Relaxed structures: Im-3m Mo(110) on P3221 SiO2(10-10)

11 cells of Mo(110) on 3 of SiO2(10-10), with [1-13] along [0001]; the film is strained by +3.1% and −1.0% in the plane and −0.7% along its normal. The learned potential PET-MAD placed the film on the substrate, for up to three pairs of terminations. DFT then relaxed up to 6 Å on each side of the interface, with the rest of the substrate held and the rest of the film rigid, and the same atoms of each slab alone.

The strained slab of Im-3m Mo(110) alone (Mo66), relaxed in r2SCAN+rVV10:
66
Lattice="0 5.3827 0 -14.622 0 0 0 0 24" pbc="T T F"
Mo -14.168 0.159 6.556
Mo -2.205 0.648 6.556
Mo -4.863 1.137 6.556
Mo -7.522 1.627 6.556
Mo -10.18 2.116 6.556
Mo -12.839 2.606 6.556
Mo -0.875 3.095 6.556
Mo -3.534 3.584 6.556
Mo -6.192 4.074 6.556
Mo -8.851 4.563 6.556
Mo -11.51 5.052 6.556
Mo -6.858 0.159 8.655
Mo -9.516 0.648 8.655
Mo -12.175 1.137 8.655
Mo -0.212 1.627 8.655
Mo -2.87 2.116 8.655
Mo -5.529 2.606 8.655
Mo -8.187 3.095 8.655
Mo -10.846 3.584 8.655
Mo -13.504 4.074 8.655
Mo -1.541 4.563 8.655
Mo -4.199 5.052 8.655
Mo -14.169 0.159 10.871
Mo -2.205 0.648 10.871
Mo -4.864 1.138 10.871
Mo -7.522 1.627 10.871
Mo -10.181 2.116 10.871
Mo -12.839 2.606 10.871
Mo -0.876 3.095 10.871
Mo -3.535 3.584 10.871
Mo -6.193 4.074 10.871
Mo -8.852 4.563 10.871
Mo -11.51 5.053 10.871
Mo -6.859 0.16 13.097
Mo -9.517 0.649 13.097
Mo -12.176 1.139 13.097
Mo -0.212 1.628 13.097
Mo -2.871 2.117 13.097
Mo -5.529 2.607 13.097
Mo -8.188 3.096 13.097
Mo -10.846 3.586 13.097
Mo -13.505 4.075 13.097
Mo -1.542 4.564 13.097
Mo -4.2 5.054 13.097
Mo -14.166 0.158 15.305
Mo -2.203 0.647 15.305
Mo -4.861 1.136 15.305
Mo -7.52 1.625 15.305
Mo -10.178 2.115 15.305
Mo -12.837 2.604 15.305
Mo -0.873 3.093 15.305
Mo -3.532 3.583 15.305
Mo -6.19 4.072 15.305
Mo -8.849 4.561 15.305
Mo -11.508 5.051 15.305
Mo -6.858 0.16 17.407
Mo -9.517 0.65 17.407
Mo -12.175 1.139 17.407
Mo -0.212 1.628 17.407
Mo -2.87 2.118 17.407
Mo -5.529 2.607 17.407
Mo -8.188 3.096 17.407
Mo -10.846 3.586 17.407
Mo -13.505 4.075 17.407
Mo -1.541 4.564 17.407
Mo -4.2 5.054 17.407

The interface (Mo66O90Si45), relaxed in r2SCAN+rVV10:
201
Lattice="0 5.3827 0 -14.622 0 0 0 0 46.08" pbc="T T F"
O -13.638 3.945 6.606
O -8.764 3.945 6.606
O -3.89 3.945 6.606
O -11.87 0.761 6.844
O -6.996 0.761 6.844
O -2.122 0.761 6.844
Si -13.154 5.165 7.395
Si -8.28 5.165 7.395
Si -3.406 5.165 7.395
Si -10.784 1.584 7.613
Si -5.91 1.584 7.613
Si -1.036 1.584 7.613
O -14.216 1.032 7.701
O -9.342 1.032 7.701
O -4.468 1.032 7.701
O -11.064 2.802 8.557
O -6.19 2.802 8.557
O -1.316 2.802 8.557
O -12.652 4.863 8.959
O -7.778 4.863 8.959
O -2.904 4.863 8.959
Si -11.986 3.586 9.654
Si -7.112 3.586 9.654
Si -2.238 3.586 9.654
O -12.996 2.469 10.229
O -8.122 2.469 10.229
O -3.248 2.469 10.229
O -11.05 4.16 10.841
O -6.176 4.16 10.841
O -1.302 4.16 10.841
O -10.09 1.18 11.364
O -5.216 1.18 11.364
O -0.342 1.18 11.364
Si -13.493 1.802 11.609
Si -8.619 1.802 11.609
Si -3.745 1.802 11.609
Si -11.053 0 11.91
Si -6.179 0 11.91
Si -1.305 0 11.91
O -12.53 0.604 12.135
O -7.656 0.604 12.135
O -2.782 0.604 12.135
O -13.515 2.984 12.704
O -8.641 2.984 12.704
O -3.767 2.984 12.704
O -10.51 4.779 13.302
O -5.636 4.779 13.302
O -0.762 4.779 13.302
Si -14.449 3.588 13.87
Si -9.575 3.588 13.87
Si -4.701 3.588 13.87
O -10.51 2.398 14.438
O -5.636 2.398 14.438
O -0.762 2.398 14.438
O -13.515 4.193 15.036
O -8.641 4.193 15.036
O -3.767 4.193 15.036
O -12.53 1.19 15.605
O -7.656 1.19 15.605
O -2.782 1.19 15.605
Si -11.053 1.794 15.831
Si -6.179 1.794 15.831
Si -1.305 1.794 15.831
Si -13.49 0 16.131
Si -8.616 0 16.131
Si -3.742 0 16.131
O -10.093 0.604 16.357
O -5.219 0.604 16.357
O -0.345 0.604 16.357
O -11.078 2.984 16.925
O -6.204 2.984 16.925
O -1.33 2.984 16.925
O -12.947 4.779 17.523
O -8.073 4.779 17.523
O -3.199 4.779 17.523
Si -12.012 3.588 18.091
Si -7.138 3.588 18.091
Si -2.264 3.588 18.091
O -12.947 2.398 18.659
O -8.073 2.398 18.659
O -3.199 2.398 18.659
O -11.078 4.193 19.257
O -6.204 4.193 19.257
O -1.33 4.193 19.257
O -10.093 1.19 19.826
O -5.219 1.19 19.826
O -0.345 1.19 19.826
Si -13.49 1.794 20.052
Si -8.616 1.794 20.052
Si -3.742 1.794 20.052
Si -11.053 0 20.352
Si -6.179 0 20.352
Si -1.305 0 20.352
O -12.53 0.604 20.578
O -7.656 0.604 20.578
O -2.782 0.604 20.578
O -13.515 2.984 21.146
O -8.641 2.984 21.146
O -3.767 2.984 21.146
O -10.517 4.776 21.746
O -5.619 4.801 21.744
O -0.779 4.75 21.741
Si -9.648 3.522 22.273
Si -14.474 3.556 22.319
Si -4.69 3.607 22.313
O -10.632 2.314 22.705
O -0.753 2.335 22.88
O -5.653 2.432 22.855
O -8.748 4.02 23.511
O -13.603 4.148 23.538
O -3.789 4.204 23.51
O -7.68 1.054 23.715
O -12.581 1.103 24.023
O -2.775 1.194 24.04
Si -11.115 1.734 24.132
Si -6.289 1.745 24.158
Si -1.309 1.818 24.31
Si -8.649 5.351 24.411
Si -3.776 0.049 24.571
Si -13.523 5.324 24.643
O -10.107 0.59 24.66
O -5.27 0.637 24.752
O -0.337 0.653 24.922
O -11.098 2.958 25.172
O -6.578 2.846 25.298
O -1.41 3.09 25.308
O -8.025 4.954 25.844
O -12.881 4.679 25.997
O -3.272 4.892 26.011
Si -11.734 3.562 26.532
Si -7.318 3.632 26.498
Si -2.24 3.725 26.581
O -3.334 2.53 27.06
O -8.62 2.736 27.228
O -12.773 2.406 27.283
Mo -10.116 3.968 28.503
Mo -8.921 0.964 28.606
Mo -4.775 2.703 28.647
Mo -11.45 1.34 28.682
Mo -14.197 1.748 28.702
Mo -12.834 4.347 28.748
Mo -0.876 4.709 28.68
Mo -6.071 0.297 28.794
Mo -2.09 2.268 28.768
Mo -7.333 3.311 28.845
Mo -3.49 5.237 28.771
Mo -13.444 0.372 30.837
Mo -9.458 2.305 30.796
Mo -12.094 2.828 30.8
Mo -0.122 3.265 30.85
Mo -1.461 0.805 30.908
Mo -4.122 1.333 30.867
Mo -6.779 1.785 30.873
Mo -2.805 3.756 30.862
Mo -5.438 4.26 30.89
Mo -8.171 4.754 30.853
Mo -10.772 5.254 30.86
Mo -10.126 3.776 33.05
Mo -6.126 0.346 33.067
Mo -8.786 0.847 33.061
Mo -11.434 1.33 33.052
Mo -14.082 1.813 33.059
Mo -2.128 2.29 33.072
Mo -4.796 2.784 33.075
Mo -7.463 3.289 33.062
Mo -12.769 4.263 33.071
Mo -0.804 4.741 33.064
Mo -3.46 5.224 33.088
Mo -13.434 0.343 35.283
Mo -1.471 0.833 35.283
Mo -4.129 1.322 35.283
Mo -6.788 1.811 35.283
Mo -9.447 2.301 35.283
Mo -12.105 2.79 35.283
Mo -0.142 3.279 35.283
Mo -2.8 3.769 35.283
Mo -5.459 4.258 35.283
Mo -8.117 4.747 35.283
Mo -10.776 5.237 35.283
Mo -6.12 0.341 37.491
Mo -8.778 0.83 37.491
Mo -11.437 1.319 37.491
Mo -14.095 1.809 37.491
Mo -2.132 2.298 37.491
Mo -4.791 2.787 37.491
Mo -7.449 3.277 37.491
Mo -10.108 3.766 37.491
Mo -12.766 4.255 37.491
Mo -0.803 4.745 37.491
Mo -3.461 5.234 37.491
Mo -13.434 0.344 39.592
Mo -1.47 0.833 39.592
Mo -4.129 1.322 39.592
Mo -6.788 1.812 39.592
Mo -9.446 2.301 39.592
Mo -12.105 2.79 39.592
Mo -0.141 3.28 39.592
Mo -2.8 3.769 39.592
Mo -5.458 4.258 39.592
Mo -8.117 4.748 39.592
Mo -10.775 5.237 39.592
